Relaxed structures: amorphous Si90Al10 oxynitride with 90% N

A learned potential made each cell by melting and quenching, and DFT then relaxed it at 0 K.

A cell of the glass, with its volume free (Al4N52O6Si39), relaxed in r2SCAN+rVV10:
101
Lattice="10.3988 0 0 0 10.3988 0 0 0 10.3988" pbc="T T T"
N 3.016 4.566 0.511
N 2.953 7.539 0.571
Al 6.764 10.119 0.736
Si 4.659 5.514 0.797
N 5.265 3.88 0.943
N 7.955 3.275 0.978
N 5.005 9.473 1.031
N 0.206 8.262 1.133
O 8.155 9.234 1.174
Si 4.52 0.708 1.28
N 0.586 2.818 1.262
Si 1.496 1.193 1.445
Si 4.213 8.128 1.736
Si 6.422 3.047 1.768
Si 1.71 7.537 1.81
N 6.086 1.241 1.898
Si 9.3 2.93 1.984
N 5.147 6.636 1.996
N 3.1 1.036 2.093
Al 1.884 4.201 2.136
Si 9.094 8.318 2.092
N 8.286 6.849 2.433
N 1.387 5.986 2.586
N 8.667 1.557 2.845
N 0.868 0.738 2.946
O 9.411 4.211 2.938
N 2.903 8.421 2.856
Si 6.557 6.836 3.066
Si 6.981 1.42 3.415
Si 9.73 0.447 3.527
N 6.397 3.047 3.502
Si 8.716 5.577 3.496
Si 2.4 1.325 3.601
N 2.455 3.087 3.587
N 9.317 9.204 3.555
N 6.045 8.221 3.783
N 7.116 5.501 4.082
Si 1.042 6.307 4.266
N 0.987 7.998 4.52
Si 2.552 8.794 4.501
Si 6.074 4.286 4.641
O 4.665 5.174 4.583
N 6.925 0.34 4.685
N 9.837 5.818 4.791
N 2.679 0.227 4.901
Si 2.256 3.744 5.14
Si 6.564 9.044 5.054
N 2.217 5.479 5.232
Si 9.937 8.792 5.169
N 9.683 0.633 5.258
N 0.686 3.357 5.589
Si 3.749 6.156 5.658
N 3.493 7.941 5.728
Si 8.119 0.25 5.897
Si 9.841 4.499 5.92
N 8.213 8.832 6.011
N 8.815 3.09 6.144
Si 10.253 2.011 6.165
N 3.226 2.751 6.233
N 6.063 3.452 6.199
Si 2.645 1.097 6.441
O 5.661 9.242 6.398
O 0.321 8.981 6.621
Si 4.485 3.633 6.982
Si 4.167 9.005 6.97
Si 7.42 2.831 7.087
N 4.266 5.373 7.072
N 1.015 1.143 7.189
N 7.689 1.05 7.312
N 3.469 0.098 7.487
N 9.819 5.181 7.459
N 6.629 6.609 7.765
Al 8.046 7.776 7.765
Si 0.542 9.993 7.858
Si 5.531 5.368 8.296
N 4.197 8.234 8.51
N 4.896 3.655 8.637
N 7.606 3.714 8.615
Si 0.158 6.25 8.588
Si 7.868 0.01 8.728
N 1.895 6.305 8.736
Si 9.338 4.177 8.775
N 9.563 7.531 8.842
Si 5.809 7.681 8.91
N 7.004 8.927 8.926
N 9.587 10.073 8.937
N 1.556 9.049 9.031
O 1.821 3.334 9.053
N 9.624 2.537 9.214
Al 2.982 0.292 9.271
Si 2.722 7.728 9.265
Si 1.773 4.87 9.694
N 5.281 6.21 9.78
Si 10.302 8.724 9.846
N 7.297 1.004 9.937
Si 0.738 2.39 9.879
Si 7.98 2.504 9.851
N 0.022 5.06 9.868
Si 4.284 3.142 10.116
N 1.481 0.924 10.205
N 4.185 1.453 10.16

A cell of the glass, with its volume free (Al5N51O5Si37), relaxed in r2SCAN+rVV10:
98
Lattice="10.2439 0 0 0 10.2439 0 0 0 10.2439" pbc="T T T"
N 1.275 3.69 0.025
Si 7.801 3.288 0.112
N 6.958 1.833 0.156
Si 2.682 8.645 0.212
Si 5.634 7.821 0.564
O 9.594 5.433 0.816
N 3.978 7.747 0.915
N 4.816 0.717 1.104
N 3.56 4.82 1.201
Si 0.186 9.829 1.22
N 1.55 8.803 1.517
Al 1.122 2.67 1.564
N 8.477 3.258 1.669
N 6.524 8.392 1.728
O 9.211 8.938 1.782
N 0.064 1.16 1.887
Si 6.156 1.548 1.851
N 2.887 2.276 1.893
Si 3.877 6.324 1.906
N 5.735 3.302 2.301
Si 9.338 4.629 2.256
Si 3.686 0.888 2.416
Si 3.965 3.571 2.351
N 7.513 0.643 2.487
Si 8.815 1.77 2.508
Si 7.754 9.138 2.497
N 0.593 4.019 2.797
N 5.286 5.952 2.956
Si 6.469 4.672 3.172
Si 2.05 8.452 3.17
N 8.165 5.426 3.286
N 3.026 7.008 3.26
N 2.978 9.887 3.406
N 4.965 1.166 3.624
N 3.325 3.8 3.903
N 8.838 2.449 4.069
Si 1.546 3.681 4.116
N 7.934 8.333 4.094
Si 4.471 6.896 4.193
Si 8.336 6.646 4.548
N 1.02 8.143 4.517
Si 4.302 10.03 4.464
N 5.047 8.48 4.627
N 6.433 4.024 4.908
N 1.342 2.153 4.954
Si 9.946 1.891 5.234
Si 6.63 8.274 5.205
Al 5.128 2.179 5.265
Si 7.785 2.947 5.332
N 1.651 4.984 5.273
Si 3.323 4.586 5.403
Si 1.1 6.598 5.372
N 4.4 5.868 5.586
N 6.905 6.618 5.56
N 9.397 0.29 5.653
N 9.622 6.465 5.747
N 6.813 1.666 5.905
Al 0.35 9.205 5.943
N 4.152 0.609 6.008
Si 5.953 5.296 6.048
Si 7.869 0.469 6.426
Al 2.361 1.676 6.445
N 9.18 3.009 6.4
N 3.775 3.226 6.451
N 6.727 9.292 6.674
N 1.994 7.066 6.757
N 1.741 9.858 7.113
Si 5.081 9.987 7.16
O 4.249 8.615 7.411
Si 9.417 6.584 7.477
Si 2.632 8.446 7.527
O 9.583 8.425 7.545
N 5.807 4.672 7.664
N 1.006 1.898 7.922
Si 9.59 2.419 7.943
Si 4.261 3.884 7.992
N 8.468 0.901 8.078
N 7.912 6.43 8.121
Si 1.967 6.251 8.294
Al 6.98 8.013 8.319
N 0.33 5.75 8.467
N 5.452 0.549 8.6
N 3.094 5.023 8.612
Si 1.449 0.428 8.686
Si 9.154 9.573 8.756
Si 6.634 5.603 8.893
N 2.249 7.777 9.066
Si 7.05 0.629 9.249
N 9.051 3.449 9.187
N 3.975 2.811 9.351
N 5.82 7.037 9.352
N 7.66 9.264 9.438
N 2.863 0.084 9.662
N 0.213 9.984 9.697
Si 4.257 1.137 9.769
Si 10.212 4.63 9.75
Si 2.892 4.049 10.039
O 6.874 4.629 10.162

A cell of the glass, with its volume free (Al4N52O6Si39), relaxed in r2SCAN+rVV10:
101
Lattice="10.456 0 0 0 10.456 0 0 0 10.456" pbc="T T T"
O 0.554 4.789 0.074
N 6.243 10.235 0.095
Si 0.155 3.196 0.234
N 3.636 0.849 0.39
N 6.193 2.613 0.443
Si 5.493 4.171 0.735
Si 5.342 1.025 0.858
N 0.83 0.012 0.972
N 3.757 4.039 0.988
N 6.325 7.509 1.025
Si 7.184 9.023 0.963
Si 2.09 1.196 1.132
Si 10.147 7 1.26
N 9.117 5.684 1.471
O 0.005 2.91 1.813
N 6.248 5.144 2.184
Si 5.535 6.764 2.327
Si 1.03 9.428 2.354
N 3.817 6.222 2.536
N 10.371 8.07 2.458
N 7.732 9.412 2.506
N 5.34 0.855 2.563
N 2.254 1.913 2.673
Si 3.355 4.508 2.653
Si 8.055 5.218 2.713
N 2.598 8.967 2.664
Si 6.764 0.234 3.232
Si 0.935 2.945 3.162
Si 3.518 7.779 3.161
N 8.277 1.053 3.421
N 7.66 3.692 3.439
N 1.779 4.471 3.469
Al 3.883 1.582 3.598
N 4.454 3.453 3.562
N 5.185 7.958 3.618
Si 9.127 10.05 3.629
Si 5.986 4.131 3.678
N 0.431 10.329 3.688
N 8.29 6.332 3.964
Al 9.741 7.464 4.131
Si 8.492 2.46 4.25
N 10.184 2.732 4.404
N 5.943 5.307 4.933
N 9.009 8.986 4.939
N 6.375 10.243 4.856
Si 1.497 0.069 5.047
N 3.225 0.51 5.031
Si 1.557 5.321 5.033
N 0.667 6.796 5.126
Si 5.718 8.699 5.069
Si 7.412 6.052 5.41
N 7.52 2.185 5.71
N 3.062 5.567 5.802
Si 4.683 5.147 6.044
Si 0.209 2.678 6.081
N 6.862 7.637 6.057
N 0.79 4.323 6.185
N 1.382 9.267 6.248
Si 6.768 0.698 6.272
N 0.892 1.192 6.276
N 4.657 8.899 6.43
N 8.216 4.978 6.491
Si 8.343 8.746 6.46
Si 3.956 0.061 6.569
O 4.822 3.628 6.553
Si 0.692 7.763 6.588
Si 7.888 3.278 6.977
N 5.279 1.088 7.062
Si 9.835 4.698 7.057
N 9.527 3.014 7.334
N 9.532 7.881 7.312
N 4.753 6.226 7.412
Si 5.536 7.737 7.403
N 7.593 10.052 7.359
Si 1.232 0.004 7.482
Si 3.019 6.057 7.521
Si 5.221 2.654 7.762
N 1.677 7.051 7.813
N 2.874 0.272 7.981
N 6.833 3.003 8.293
O 10.169 5.415 8.481
O 0.269 10.224 8.696
N 3.969 2.742 8.91
N 6.214 8.065 8.859
N 2.569 5.137 8.982
Al 9.174 7.621 9.089
Si 1.126 6.07 9.184
Si 7.405 10.071 9.18
Si 3.144 1.304 9.273
N 8.052 6.207 9.512
N 8.383 1.008 9.644
Si 7.613 2.476 9.794
Si 3.019 3.785 9.903
Si 6.491 6.741 9.891
O 5.64 5.313 10.041
N 1.702 2.414 10.186
N 8.974 3.47 10.173
Si 9.139 5.151 10.195
N 0.269 7.214 10.176
N 8.499 8.994 10.169
Al 9.85 10.414 10.172

A cell of the glass, with its volume free (Al5N53O6Si39), relaxed in r2SCAN+rVV10:
103
Lattice="10.5027 0 0 0 10.5027 0 0 0 10.5027" pbc="T T T"
N 7.683 1.174 0.029
N 9.474 3.57 0.112
N 3.29 3.975 0.234
N 3.51 9.808 0.3
Si 8.4 10.302 0.772
Si 8.553 2.307 0.977
O 1.161 2.582 1.223
Si 0.163 3.921 1.323
Si 2.083 9.494 1.286
N 5.326 1.268 1.365
N 1.271 5.302 1.371
N 10.02 7.688 1.542
N 9.46 0.939 1.627
N 6.576 6.544 1.568
Si 2.903 4.734 1.736
Si 6.236 8.322 1.671
Si 4.225 10.482 1.663
N 7.668 9.224 2.007
Si 0.862 6.812 2.224
N 2.066 8.083 2.234
N 2.642 0.419 2.267
N 7.508 2.901 2.271
N 3.888 6.057 2.321
Si 1.864 1.913 2.538
N 4.788 8.932 2.462
Si 5.896 2.329 2.607
Si 5.545 5.585 2.595
N 5.184 3.882 2.766
N 9.927 3.853 2.82
Si 9.005 8.446 2.81
Si 3.565 7.689 2.942
N 2.572 3.484 3.154
Si 9.707 0.917 3.298
Si 8.519 3.38 3.656
N 9.73 9.784 3.698
N 0.771 1.535 3.784
N 0.769 6.186 3.825
N 4.891 1.701 4.016
Al 0.824 4.367 3.959
Si 4.122 3.336 4.059
N 5.988 6.217 4.102
N 8.776 7.319 4.121
N 8.633 1.796 4.379
N 3.354 7.456 4.616
Si 7.55 6.22 4.752
N 8.223 4.594 4.912
Si 10.313 6.961 4.972
O 6.026 9.73 4.977
Si 4.757 0.218 5.065
Al 4.49 6.199 5.184
Si 0.789 2.03 5.398
N 4.038 4.352 5.398
Si 10.052 9.707 5.375
N 0.601 8.436 5.466
N 3.137 9.911 5.538
N 0.231 3.604 5.554
Si 2.331 8.317 5.662
Al 8.471 1.104 6.072
Al 6.979 8.761 6.078
O 8.518 9.702 6.053
Si 9.422 4.468 6.218
N 10.359 0.754 6.304
N 7.274 6.968 6.273
N 10.072 6.055 6.415
N 2.084 1.903 6.495
N 4.765 0.916 6.678
Si 3.108 0.562 6.816
Si 4.541 4.444 6.995
N 4.701 6.283 7.139
N 2.048 7.211 7.099
N 6.248 4.383 7.266
N 7.322 1.61 7.371
Si 6.495 6.096 7.498
Si 6.07 0.507 7.691
Si 0.97 1.206 7.675
N 8.826 3.841 7.788
Si 0.53 6.461 7.809
N 6.592 9.275 7.825
Si 7.179 3.19 8.032
Si 3.432 7.076 8.049
N 2.153 0.113 8.195
N 3.688 3.915 8.339
N 3.876 8.617 8.539
O 0.226 2.12 8.745
N 0.833 4.811 8.693
Al 8.276 8.166 8.701
N 10.089 7.429 8.839
N 7.253 6.617 8.92
Si 10.071 3.629 8.97
Si 5.386 9.166 9.15
N 5.343 0.384 9.241
Si 2.446 4.684 9.308
O 2.869 6.276 9.359
Si 2.632 9.526 9.395
N 6.129 2.994 9.545
Si 4.731 3.975 9.741
N 8.882 9.277 10.042
O 5.29 5.452 10.063
Si 6.056 1.448 10.302
Si 6.349 6.619 10.347
Si 10.239 8.295 10.325
N 1.209 9.16 10.351
N 5.95 8.3 10.469
